Relaxed structures from a DFT study of anatase TiO2 with 1 Zn for Ti and 1 W for Ti in 8 formula units; lowest arrangement found, stress-free

They can include metastable forms, forms that only their symmetry keeps from distorting, and reference structures, such as a clean host or a free molecule. Many lattices were held, and may come from another functional. Learned potentials proposed many of the starting structures, and made any amorphous part.

A crystal, started in the anatase structure (Ti6WZnO16), relaxed in PBEsol with the lattice free:
{"group": "P-42m", "cell": {"a": 5.338, "c": 9.746}, "sites": [["O", "2g", 0, 0, 0.206], ["O", "2h", 0.5, 0.5, 0.2181], ["O", "4m", 0, 0.5, 0.297], ["O", "4n", 0.2402, 0.2402, 0.0501], ["O", "4n", 0.2495, 0.2495, 0.4587], ["Ti", "2f", 0, 0.5, 0.5], ["Ti", "4n", 0.2576, 0.2576, 0.2565], ["W", "1a", 0, 0, 0], ["Zn", "1d", 0.5, 0.5, 0]]}

A crystal, started in the anatase structure (Ti6WZnO16), relaxed in r2SCAN+rVV10 with the lattice free:
{"group": "P-42m", "cell": {"a": 5.346, "c": 9.697}, "sites": [["O", "2g", 0, 0, 0.2067], ["O", "2h", 0.5, 0.5, 0.2185], ["O", "4m", 0, 0.5, 0.296], ["O", "4n", 0.24, 0.24, 0.0488], ["O", "4n", 0.2496, 0.2496, 0.4591], ["Ti", "2f", 0, 0.5, 0.5], ["Ti", "4n", 0.2579, 0.2579, 0.2559], ["W", "1a", 0, 0, 0], ["Zn", "1d", 0.5, 0.5, 0]]}

A crystal, started in the anatase structure (Ti6WZnO16), relaxed in LDA with the lattice free:
{"group": "P-42m", "cell": {"a": 5.294, "c": 9.664}, "sites": [["O", "2g", 0, 0, 0.2063], ["O", "2h", 0.5, 0.5, 0.218], ["O", "4m", 0, 0.5, 0.2967], ["O", "4n", 0.2413, 0.2413, 0.0498], ["O", "4n", 0.2495, 0.2495, 0.459], ["Ti", "2f", 0, 0.5, 0.5], ["Ti", "4n", 0.2576, 0.2576, 0.2564], ["W", "1a", 0, 0, 0], ["Zn", "1d", 0.5, 0.5, 0]]}
